Relaxed structures from a DFT study of interstitial O near the interface of amorphous Al2O3 on amorphous InGaZn4O7

They can include metastable forms and reference structures, such as a clean host or a free molecule. Learned potentials proposed many of the starting structures, and made any amorphous part.

A periodic cell (Al52Ga11In11O156Zn44, charge +1, net moment 1 μB), relaxed in r2SCAN:
274
Lattice="11 0 0 0 11 0 0 0 25.5228" pbc="T T T"
O 2.246 0.291 0.079
Al 3.665 1.337 0.068
Zn 3.592 4.316 0.103
Zn 2.438 6.812 0.14
Zn 0.581 1.247 0.214
O 5.561 3.939 0.173
O 8.677 7.799 0.269
Al 10.853 4.507 0.407
Zn 5.145 8.618 0.384
Ga 6.694 0.498 0.508
Zn 10.639 7.942 0.494
O 7.004 9.71 0.578
O 3.248 8.763 0.75
In 7.819 5.774 0.969
Zn 8.706 2.504 1.197
O 3.052 5.606 1.444
O 6.109 7.178 1.435
O 3.969 1.914 1.716
O 10.45 1.596 1.822
O 6.889 1.391 2.092
O 0.863 7.641 2.146
In 7.804 8.504 2.14
O 7.808 3.983 2.222
O 10.971 4.485 2.208
In 5.745 3.196 2.286
Zn 4.536 6.525 2.372
Zn 1.423 5.783 2.584
Zn 2.4 8.875 2.567
O 8.741 6.627 2.734
Zn 10.725 10.945 2.787
O 9.584 9.392 3
O 1.705 10.667 3.048
Ga 3.079 0.957 3.05
Zn 0.38 2.778 3.184
O 4.928 4.888 3.342
Zn 10.522 7.701 3.596
O 3.843 7.917 3.614
O 6.997 9.622 3.68
Zn 6.37 0.636 3.823
In 9.021 4.798 3.778
O 4.441 10.992 3.825
O 2.201 2.416 3.851
O 5.52 2.5 4.402
Zn 5.3 8.973 4.423
O 2.023 5.499 4.468
Ga 8.71 10.043 4.633
In 3.47 3.857 4.66
O 10.343 0.193 4.809
O 10.278 3.359 4.782
Zn 5.779 5.779 4.857
O 0.984 8.388 4.914
O 10.011 6.313 5.12
Zn 2.678 7.336 5.097
Zn 1.114 10.347 5.112
O 7.595 5.04 5.348
O 7.729 0.472 5.376
O 6.382 7.413 5.609
Zn 4.339 0.557 5.691
In 0.469 4.855 5.784
O 8.967 8.663 5.83
Zn 9.485 1.596 5.932
Ga 8.162 6.892 5.96
O 4.694 4.66 6.104
O 2.485 0.238 6.185
In 6.481 3.248 6.177
O 5.122 9.788 6.189
In 10.798 7.98 6.65
O 1.901 3.585 6.674
O 3.359 7.763 6.872
Zn 6.693 10.823 6.912
Zn 1.557 1.66 6.997
O 5.432 1.467 7.056
O 8.223 2.478 7.159
Zn 5.402 8.213 7.276
Zn 2.819 9.624 7.434
O 0.646 6.193 7.465
O 10.744 1.508 7.589
O 0.831 9.479 7.571
O 8.768 6.911 7.775
Zn 4.707 5.114 7.979
O 6.294 4.058 8.224
Zn 2.404 6.811 8.244
O 6.732 9.549 8.395
Ga 2.016 3.831 8.538
O 5.634 6.757 8.521
Zn 4.258 1.195 8.585
Zn 9.757 2.892 8.559
Zn 0.08 10.875 8.646
Zn 7.025 2.353 8.789
O 2.582 2.107 8.9
Zn 7.331 5.635 8.873
Zn 10.28 5.745 8.947
O 3.888 10.299 8.933
O 3.158 5.125 9.131
In 8.376 8.516 9.207
O 8.821 4.491 9.34
O 0.422 4.019 9.406
O 9.526 10.177 9.658
O 5.726 1.4 9.927
O 2.4 7.717 9.885
O 8.586 2.059 10.059
Zn 5.688 10.223 10.064
O 10.427 7.175 10.248
O 1.173 10.983 10.276
O 7.526 7.058 10.426
Zn 5.517 7.267 10.395
In 2.844 9.611 10.699
Ga 8.569 0.388 10.8
In 2.158 1.706 10.999
Ga 8.428 3.686 11.11
Ga 1.075 7.272 11.053
Zn 3.457 5.12 11.231
O 4.781 8.839 11.237
O 6.602 3.925 11.311
O 7.217 10.288 11.261
Ga 5.418 2.487 11.377
Zn 0.415 4.4 11.377
Zn 10.787 10.007 11.423
O 3.714 3.197 11.504
O 3.519 0.314 11.786
O 9.613 4.943 11.832
Zn 8.979 6.938 11.751
O 4.938 6.148 11.933
O 1.695 5.774 12.03
O 1.191 8.823 12.036
O 0.71 2.662 12.15
O 9.747 0.427 12.191
O 9.402 8.661 12.618
Zn 6.467 5.305 12.76
O 8.433 2.645 12.85
Zn 4.732 7.844 12.986
Zn 7.741 9.587 13
O 5.643 1.617 13.094
Ga 10.165 1.997 13.136
Al 4.134 0.526 13.399
O 7.999 6.236 13.585
Zn 0.003 8.578 13.686
Zn 9.654 5.268 13.794
O 2.999 7.524 13.857
Zn 4.286 3.272 14.033
Al 1.985 6.067 14.021
Ga 7.096 2.425 14.094
Zn 1.559 2.667 14.146
O 6.351 8.332 14.067
O 2.687 4.416 14.204
O 0.194 6.658 14.194
O 3.19 1.657 14.252
O 6.16 4.073 14.305
O 4.226 9.972 14.31
O 0.201 1.219 14.388
O 10.479 3.692 14.382
O 7.197 10.664 14.556
O 1.231 9.612 14.821
Al 2.851 8.91 14.929
Al 7.565 7.312 14.954
Al 5.795 9.764 15.225
Al 0.348 10.978 15.54
O 7.79 1.9 15.731
O 9.066 7.784 15.809
Al 8.119 0.19 15.941
O 9.687 10.397 15.917
Al 5.864 4.775 16.035
O 4.301 5.676 15.979
O 1.78 6.003 15.961
Al 0.133 6.71 16.029
O 4.557 3.239 16.119
Al 10.721 3.747 16.105
Al 2.925 4.421 16.129
O 1.46 3.234 16.236
O 6.764 6.38 16.184
O 5.307 0.154 16.526
O 10.077 5.393 16.567
O 3.171 8.397 16.574
O 6.444 8.92 16.653
O 7.366 4.15 16.964
O 0.308 8.189 17.046
Al 9.703 8.952 16.951
O 0.866 0.518 17.052
Al 4.803 1.78 17.07
O 9.817 2.842 17.245
Al 3.47 6.482 17.377
Al 1.581 1.981 17.518
Al 7.928 2.511 17.518
Al 8.53 5.348 17.538
O 7.724 0.074 17.696
Al 6.394 7.455 17.75
Al 1.896 8.639 17.811
O 3.257 1.525 17.91
O 3.021 4.713 17.916
Al 6.079 10.268 17.945
O 6.122 2.33 18.174
O 4.99 6.547 18.386
O 7.751 6.594 18.532
O 2.382 7.177 18.605
O 9.433 9.435 18.643
O 2.208 10.025 18.811
O 1.059 2.926 18.91
O 5.907 8.826 18.991
O 8.748 1.915 19.119
Al 10.169 3.072 19.114
O 9.149 4.575 19.087
Al 8.925 0.152 19.23
Al 3.307 0.343 19.227
O 5.066 0.119 19.33
Al 2.442 4.171 19.473
Al 5.703 3.104 19.685
O 6.402 4.703 20.035
Al 5.138 5.943 20.036
Al 9.948 8.509 20.047
O 3.897 3.101 20.094
O 1.07 5.278 20.079
O 0.675 8.393 20.091
Al 8.15 5.603 20.151
O 10.667 0.244 20.251
Al 1.95 6.943 20.307
Al 1.17 10.114 20.393
O 9.264 7.008 20.453
Al 4.932 8.696 20.463
O 7.738 10.774 20.534
O 3.519 5.592 20.623
O 2.421 0.416 20.762
Al 6.097 0.332 20.874
O 3.213 8.379 20.93
O 10.52 3.03 20.953
O 5.901 2.07 21.105
O 5.78 7.229 21.089
Al 0.485 4.397 21.479
O 9.52 9.184 21.645
Al 10.744 1.428 21.655
O 5.281 9.942 21.651
Al 4.271 2.602 21.809
O 8.383 5.491 21.999
O 2.108 3.804 22.08
O 1.754 6.642 22.135
Al 8.992 7.254 22.188
Al 8.396 10.464 22.21
O 0.98 9.99 22.329
Al 2.355 0.286 22.547
O 9.236 1.102 22.503
Al 3.247 5.355 22.491
O 3.976 1.113 22.718
Al 2.856 8.12 22.696
O 4.655 4.055 22.781
O 6.821 0.325 22.939
O 1.083 1.569 22.939
Al 5.863 7.44 22.905
O 10.714 4.841 23.047
O 7.596 7.936 22.995
O 4.139 6.915 23.09
O 10.374 7.495 23.308
O 7.489 3.345 23.402
Al 10.608 9.307 23.367
Al 5.064 10.576 23.379
Al 7.899 1.645 23.514
Al 8.828 4.641 23.502
O 3.242 9.858 23.497
Al 0.74 6.35 23.666
Al 1.718 3.209 23.776
O 6.218 5.91 23.865
O 8.952 9.938 23.892
Al 5.972 4.132 23.97
O 2.331 5.124 24.132
O 5.742 8.908 24.084
O 1.873 7.889 24.212
O 7.543 5.729 24.426
Al 7.748 8.844 24.58
O 3.148 2.704 24.697
Al 2.146 9.563 25.028
O 5.092 0.431 25.079
O 0.315 9.613 25.081
O 8.059 1.438 25.238
O 0.602 3.11 25.183
O 9.199 4.359 25.361
O 0.354 6.128 25.459

A periodic cell (Al52Ga11In11O156Zn44, charge +1, net moment 1 μB), relaxed in r2SCAN:
274
Lattice="11 0 0 0 11 0 0 0 25.5228" pbc="T T T"
Al 3.695 1.392 0.117
Zn 3.657 4.407 0.098
O 2.285 0.338 0.185
Zn 0.565 1.211 0.212
O 5.622 4.068 0.178
Zn 2.362 6.916 0.3
O 8.684 7.932 0.261
Al 10.86 4.462 0.439
Zn 5.173 8.647 0.422
Zn 10.633 7.968 0.459
Ga 6.694 0.527 0.582
O 6.991 9.746 0.64
In 7.844 5.826 0.691
O 3.286 8.81 0.811
Zn 8.722 2.549 1.157
O 6.162 7.17 1.417
O 3.067 5.632 1.464
O 10.452 1.589 1.832
O 4.01 1.975 1.759
O 6.92 1.45 2.14
O 7.779 4.085 2.145
O 0.937 7.641 2.071
O 10.995 4.485 2.234
In 7.822 8.49 2.152
In 5.78 3.263 2.288
Zn 4.59 6.534 2.358
Zn 1.445 5.759 2.612
O 8.856 6.634 2.583
Zn 2.436 8.904 2.627
Zn 10.733 10.952 2.8
O 9.609 9.389 3.024
Ga 3.094 0.979 3.052
O 1.719 10.686 3.078
Zn 0.369 2.762 3.194
O 4.914 4.905 3.363
Zn 10.549 7.681 3.507
O 3.882 7.91 3.624
In 9.005 4.84 3.689
O 7.023 9.624 3.697
O 4.461 0.001 3.816
Zn 6.387 0.656 3.833
O 2.196 2.42 3.866
O 5.51 2.514 4.426
Zn 5.318 8.991 4.43
O 2.02 5.5 4.486
In 3.472 3.857 4.665
Ga 8.727 10.037 4.651
O 10.35 0.199 4.825
O 10.236 3.376 4.761
O 1.014 8.388 4.845
Zn 5.766 5.802 4.867
O 10.001 6.343 5.086
Zn 2.703 7.322 5.091
Zn 1.129 10.357 5.124
O 7.597 5.058 5.305
O 7.738 0.472 5.391
O 6.391 7.428 5.614
Zn 4.364 0.594 5.678
In 0.434 4.85 5.762
Zn 9.476 1.611 5.92
O 8.961 8.679 5.886
Ga 8.169 6.888 5.955
O 4.686 4.675 6.113
O 2.512 0.266 6.178
In 6.488 3.275 6.169
O 5.104 9.799 6.198
In 10.83 7.982 6.576
O 1.873 3.591 6.667
O 3.357 7.761 6.867
Zn 6.691 10.814 6.916
Zn 1.544 1.664 6.98
O 5.455 1.473 7.074
O 8.223 2.498 7.153
Zn 5.402 8.21 7.274
O 0.627 6.198 7.441
Zn 2.85 9.638 7.403
O 0.843 9.504 7.492
O 10.733 1.508 7.58
O 8.732 6.86 7.774
Zn 4.694 5.107 7.988
O 6.286 4.053 8.224
Zn 2.392 6.806 8.226
O 6.729 9.536 8.393
Ga 1.998 3.83 8.525
O 5.617 6.75 8.521
Zn 4.247 1.192 8.575
Zn 9.745 2.886 8.559
Zn 0.068 10.856 8.611
Zn 7.003 2.335 8.771
O 2.573 2.109 8.888
Zn 7.322 5.628 8.861
Zn 10.259 5.74 8.918
O 3.886 10.297 8.93
O 3.138 5.122 9.13
In 8.379 8.49 9.173
O 8.807 4.479 9.347
O 0.405 4.018 9.397
O 9.514 10.161 9.64
O 5.708 1.393 9.926
O 2.371 7.715 9.865
O 8.566 2.043 10.051
Zn 5.677 10.211 10.056
O 10.405 7.161 10.234
O 1.164 10.97 10.24
O 7.512 7.057 10.418
Zn 5.509 7.26 10.391
In 2.833 9.601 10.683
Ga 8.555 0.37 10.791
In 2.14 1.694 10.975
Ga 1.054 7.261 11.035
Ga 8.406 3.668 11.102
Zn 3.442 5.1 11.222
O 4.761 8.827 11.234
O 6.586 3.904 11.324
O 7.187 10.305 11.272
Ga 5.401 2.469 11.38
Zn 0.388 4.383 11.365
Zn 10.78 9.998 11.384
O 3.697 3.179 11.505
Zn 8.96 6.924 11.737
O 3.485 0.303 11.79
O 9.588 4.925 11.83
O 4.922 6.129 11.924
O 1.669 5.76 12.016
O 1.168 8.812 12.018
O 0.697 2.643 12.143
O 9.749 0.413 12.169
O 9.362 8.646 12.606
Zn 6.45 5.293 12.759
O 8.417 2.619 12.862
Zn 4.697 7.82 12.97
Zn 7.693 9.553 12.983
O 5.616 1.603 13.108
Ga 10.15 1.972 13.125
Al 4.099 0.513 13.401
O 7.98 6.224 13.59
Zn 10.966 8.573 13.651
Zn 9.63 5.255 13.785
O 2.964 7.505 13.835
Zn 4.278 3.249 14.03
Al 1.95 6.048 13.984
Ga 7.079 2.406 14.101
Zn 1.541 2.65 14.119
O 6.317 8.304 14.06
O 2.685 4.405 14.178
O 0.158 6.661 14.172
O 3.167 1.644 14.267
O 6.155 4.057 14.308
O 4.181 9.949 14.298
O 0.161 1.206 14.405
O 10.481 3.69 14.364
O 7.162 10.618 14.567
O 1.185 9.578 14.813
Al 2.811 8.881 14.914
Al 7.543 7.302 14.953
Al 5.74 9.728 15.21
Al 0.321 10.95 15.54
O 7.755 1.858 15.758
O 9.013 7.82 15.837
Al 8.071 0.143 15.946
O 1.743 5.972 15.917
Al 5.851 4.766 16.031
O 4.293 5.677 15.961
Al 0.122 6.711 16.002
O 9.665 10.407 16
O 4.566 3.236 16.128
Al 10.725 3.756 16.083
Al 2.906 4.431 16.089
O 1.456 3.217 16.208
O 6.773 6.358 16.197
O 5.239 0.144 16.516
O 10.063 5.399 16.537
O 3.139 8.356 16.556
O 6.286 8.862 16.654
O 0.924 0.457 17.032
O 7.367 4.151 16.956
Al 9.69 8.937 17.011
Al 4.816 1.782 17.086
O 0.288 8.162 17.063
O 9.809 2.861 17.225
Al 3.495 6.466 17.384
Al 1.594 1.945 17.46
Al 7.941 2.541 17.493
Al 8.532 5.354 17.515
O 7.599 10.931 17.674
Al 6.39 7.423 17.765
Al 1.888 8.597 17.807
O 3.261 1.538 17.925
O 2.993 4.709 17.875
Al 5.933 10.198 17.928
O 6.15 2.327 18.198
O 5.013 6.479 18.385
O 7.814 6.62 18.526
O 2.402 7.147 18.617
O 9.438 9.434 18.723
O 2.259 9.96 18.82
O 1.055 2.874 18.858
O 5.841 8.787 19.017
Al 8.654 0.042 19.131
O 8.812 1.79 19.051
Al 10.182 3.033 19.097
O 9.173 4.563 19.07
Al 3.292 0.338 19.224
O 5.045 0.112 19.328
Al 2.421 4.096 19.388
Al 5.699 3.131 19.702
O 6.418 4.727 20.029
O 3.886 3.165 20.07
O 1.115 5.18 20.107
Al 8.195 5.622 20.148
Al 5.151 5.959 20.07
O 0.658 8.244 20.104
Al 9.946 8.522 20.185
Al 1.964 6.847 20.321
O 10.934 0.093 20.495
Al 4.904 8.715 20.524
Al 1.51 9.796 20.523
O 7.661 10.763 20.567
O 3.528 5.682 20.669
O 9.02 7.185 20.695
O 2.515 0.337 20.806
Al 6.019 0.367 20.914
O 10.598 2.935 20.932
O 3.118 8.504 20.932
O 5.842 2.107 21.124
O 5.738 7.247 21.137
Al 0.586 4.273 21.503
O 9.796 9.614 21.601
O 5.224 9.978 21.696
Al 10.76 1.4 21.774
Al 4.165 2.716 21.846
O 8.54 5.201 21.872
O 2.217 3.672 22.113
O 1.766 6.645 22.163
Al 8.369 10.511 22.245
O 1.257 9.698 22.4
O 9.179 1.195 22.517
Al 3.304 5.48 22.54
Al 8.854 6.928 22.492
Al 2.432 0.283 22.593
Al 2.736 8.244 22.746
O 3.987 1.185 22.752
O 4.691 4.186 22.769
O 7.607 8.124 22.878
O 6.802 0.35 22.959
O 1.082 1.45 23.021
Al 5.869 7.475 22.974
O 10.84 4.726 23.067
O 4.101 7.069 23.114
O 10.415 7.528 23.211
Al 10.662 9.315 23.355
Al 5.084 10.617 23.446
O 7.473 3.39 23.489
Al 8.977 4.467 23.476
Al 7.837 1.68 23.561
O 3.309 9.923 23.627
Al 0.762 6.349 23.687
Al 1.792 3.274 23.857
O 8.996 9.968 23.876
Al 6.007 4.308 23.957
O 6.325 6.041 23.98
O 2.346 5.139 24.13
O 5.796 8.962 24.135
O 8.447 6.033 24.152
O 1.853 7.896 24.31
Al 7.736 8.934 24.571
O 3.241 2.764 24.724
O 5.116 0.489 25.123
Al 2.183 9.621 25.107
O 0.343 9.697 25.075
O 0.699 3.099 25.249
O 8.057 1.396 25.257
O 9.232 4.097 25.404
O 0.263 6.099 25.437

A periodic cell (Al52Ga11In11O156Zn44, charge +2), relaxed in r2SCAN:
274
Lattice="11 0 0 0 11 0 0 0 25.5228" pbc="T T T"
Al 3.66 1.348 0.049
Zn 3.596 4.42 0.046
O 5.621 4.063 0.199
O 8.474 7.704 0.215
Zn 0.578 1.258 0.27
Zn 2.225 6.986 0.398
Zn 10.451 7.833 0.352
Zn 5.079 8.718 0.398
Ga 6.657 0.5 0.533
Al 10.989 4.453 0.472
In 7.202 5.807 0.639
O 6.98 9.722 0.615
O 3.196 8.848 0.796
Zn 8.621 2.473 1.261
O 2.983 5.602 1.45
O 5.95 7.264 1.532
O 3.962 1.91 1.707
O 10.412 1.63 1.83
O 6.892 1.434 2.106
O 7.732 4.134 2.073
O 0.897 7.619 2.082
In 7.773 8.477 2.144
In 5.713 3.227 2.303
O 10.949 4.502 2.255
Zn 4.393 6.543 2.442
Zn 2.35 8.934 2.619
Zn 1.399 5.777 2.68
O 8.805 6.781 2.831
Zn 10.701 10.979 2.786
O 9.546 9.463 2.968
Ga 3.065 0.99 3.058
O 1.673 10.725 3.053
Zn 0.334 2.774 3.233
O 4.849 4.893 3.367
Zn 10.48 7.733 3.503
In 8.973 4.876 3.651
O 3.782 7.959 3.663
O 6.97 9.653 3.682
O 4.42 0.016 3.837
Zn 6.353 0.648 3.826
O 2.177 2.441 3.857
O 5.545 2.502 4.391
Zn 5.291 8.97 4.427
O 1.973 5.515 4.538
Ga 8.691 10.044 4.621
In 3.407 3.877 4.713
O 10.321 0.218 4.816
O 10.185 3.375 4.758
O 0.929 8.404 4.844
Zn 5.744 5.781 4.856
Zn 2.621 7.361 5.131
Zn 1.073 10.359 5.146
O 9.974 6.303 5.194
O 7.56 5.036 5.276
O 7.726 0.488 5.385
O 6.356 7.412 5.608
Zn 4.325 0.557 5.703
In 0.38 4.832 5.811
O 8.925 8.683 5.842
Zn 9.454 1.605 5.927
Ga 8.151 6.883 5.924
O 4.681 4.646 6.123
O 2.473 0.243 6.193
In 6.485 3.264 6.154
O 5.119 9.793 6.194
In 10.77 7.957 6.598
O 1.859 3.584 6.672
O 3.333 7.786 6.888
Zn 6.685 10.823 6.912
Zn 1.538 1.655 7.011
O 5.429 1.475 7.055
O 8.215 2.487 7.162
Zn 5.386 8.213 7.276
O 0.632 6.199 7.482
O 0.792 9.494 7.498
Zn 2.789 9.634 7.452
O 10.716 1.506 7.582
O 8.722 6.897 7.766
Zn 4.709 5.106 7.995
O 6.309 4.065 8.211
Zn 2.387 6.807 8.249
O 6.71 9.561 8.405
Ga 2.006 3.835 8.534
O 5.62 6.758 8.523
Zn 4.251 1.2 8.581
Zn 9.759 2.895 8.575
Zn 0.051 10.855 8.629
Zn 7.012 2.353 8.781
O 2.567 2.104 8.888
Zn 7.338 5.645 8.854
Zn 10.274 5.755 8.948
O 3.871 10.307 8.942
O 3.152 5.123 9.132
In 8.362 8.51 9.174
O 8.821 4.496 9.348
O 0.415 4.013 9.409
O 9.507 10.168 9.658
O 5.717 1.402 9.924
O 2.39 7.723 9.886
O 8.572 2.059 10.052
Zn 5.683 10.228 10.07
O 10.421 7.174 10.261
O 1.155 10.969 10.258
O 7.523 7.069 10.424
Zn 5.516 7.264 10.396
In 2.839 9.606 10.711
Ga 8.559 0.391 10.797
In 2.148 1.7 10.986
Ga 8.42 3.683 11.114
Ga 1.071 7.269 11.058
Zn 3.461 5.112 11.237
O 4.784 8.842 11.236
O 6.596 3.923 11.316
O 7.199 10.312 11.282
Ga 5.412 2.486 11.381
Zn 0.412 4.397 11.378
Zn 10.774 9.994 11.414
O 3.705 3.189 11.486
Zn 8.972 6.943 11.746
O 3.499 0.31 11.798
O 9.609 4.936 11.835
O 4.94 6.152 11.935
O 1.696 5.771 12.031
O 1.184 8.825 12.039
O 0.714 2.658 12.148
O 9.753 0.429 12.176
O 9.406 8.674 12.618
O 8.435 2.633 12.849
Zn 6.471 5.303 12.764
Zn 4.746 7.848 12.992
Zn 7.738 9.595 13.007
O 5.636 1.619 13.1
Ga 10.171 1.994 13.133
Al 4.129 0.523 13.406
O 8.009 6.245 13.579
Zn 0.005 8.585 13.695
Zn 9.659 5.266 13.794
O 3.007 7.524 13.852
Al 1.989 6.066 14.005
Ga 7.105 2.412 14.1
Zn 1.569 2.668 14.135
Zn 4.305 3.26 14.053
O 6.362 8.343 14.07
O 2.707 4.416 14.193
O 0.196 6.664 14.186
O 3.195 1.655 14.27
O 6.177 4.069 14.31
O 4.232 9.97 14.318
O 0.212 1.212 14.382
O 10.492 3.689 14.376
O 7.205 10.67 14.566
O 1.243 9.609 14.832
Al 2.863 8.903 14.935
Al 7.572 7.318 14.955
Al 5.8 9.775 15.241
Al 0.356 10.976 15.543
O 7.811 1.898 15.737
O 9.073 7.784 15.813
O 1.785 5.997 15.94
O 9.7 10.393 15.924
Al 8.129 0.186 15.956
Al 5.887 4.772 16.04
O 4.316 5.677 15.983
Al 0.146 6.715 16.022
O 4.574 3.243 16.129
Al 10.741 3.747 16.1
Al 2.924 4.434 16.112
O 1.477 3.234 16.233
O 6.747 6.392 16.172
O 5.324 0.153 16.534
O 10.101 5.392 16.556
O 3.183 8.383 16.58
O 6.442 8.92 16.668
O 7.399 4.163 16.957
Al 9.713 8.948 16.964
O 0.866 0.536 17.055
Al 4.824 1.779 17.083
O 0.32 8.185 17.051
O 9.839 2.85 17.248
Al 3.499 6.502 17.385
Al 1.605 1.992 17.526
Al 7.948 2.517 17.517
Al 8.579 5.336 17.545
O 7.738 0.061 17.708
Al 6.412 7.457 17.758
Al 1.906 8.636 17.822
O 3.272 1.519 17.912
O 3.03 4.729 17.895
Al 6.09 10.259 17.967
O 6.155 2.338 18.167
O 5.02 6.531 18.393
O 7.79 6.601 18.507
O 2.402 7.178 18.612
O 9.457 9.438 18.654
O 2.208 10.038 18.804
O 1.087 2.934 18.918
O 5.932 8.811 19.025
O 8.763 1.919 19.116
Al 10.191 3.068 19.12
O 9.186 4.583 19.098
Al 8.934 0.154 19.242
Al 3.329 0.339 19.237
O 5.091 0.136 19.323
Al 2.507 4.182 19.475
Al 5.752 3.093 19.693
O 6.455 4.697 20.016
Al 5.181 5.925 20.047
O 3.949 3.105 20.062
O 1.124 5.266 20.079
Al 8.168 5.635 20.126
O 0.707 8.403 20.115
Al 9.979 8.521 20.06
O 10.67 0.244 20.258
Al 1.994 6.948 20.322
Al 1.177 10.131 20.403
O 9.284 7.024 20.455
Al 4.997 8.645 20.53
O 3.553 5.584 20.603
O 7.753 10.778 20.55
O 2.432 0.414 20.769
Al 6.105 0.335 20.88
O 10.536 3.008 20.963
O 3.26 8.352 20.951
O 5.919 2.072 21.122
O 5.833 7.167 21.141
Al 0.599 4.322 21.446
Al 10.757 1.403 21.687
O 9.541 9.184 21.667
O 5.29 9.953 21.651
Al 4.264 2.63 21.813
O 2.233 3.733 22.036
O 8.368 5.527 21.983
O 1.798 6.63 22.135
Al 9.013 7.281 22.195
Al 8.394 10.456 22.232
O 0.953 10.052 22.355
O 9.241 1.101 22.534
Al 3.3 5.354 22.481
Al 2.365 0.297 22.562
O 3.987 1.115 22.711
O 4.739 4.11 22.736
Al 2.919 8.084 22.731
O 6.822 0.316 22.956
O 1.101 1.605 22.96
O 10.798 4.769 22.984
Al 5.928 7.272 23.026
O 7.611 7.947 22.981
O 4.174 6.873 23.103
Al 8.981 4.514 23.233
O 10.412 7.469 23.315
O 7.543 3.368 23.372
Al 10.603 9.302 23.373
Al 5.066 10.559 23.376
Al 7.885 1.644 23.53
O 3.245 9.839 23.491
Al 0.812 6.319 23.667
Al 1.817 3.206 23.784
Al 6.041 4.252 23.923
O 8.942 9.921 23.916
O 2.321 5.077 24.079
O 6.409 5.942 24.139
O 5.751 8.878 24.105
O 1.915 7.849 24.24
O 3.311 2.749 24.65
Al 7.67 8.864 24.562
O 8.796 5.119 24.941
Al 2.114 9.566 25.013
O 5.063 0.385 25.097
O 0.285 9.534 25.099
O 7.993 1.439 25.25
O 0.844 3.107 25.306
O 9.45 3.832 25.289
O 0.326 6.075 25.44
O 2.217 0.322 25.515
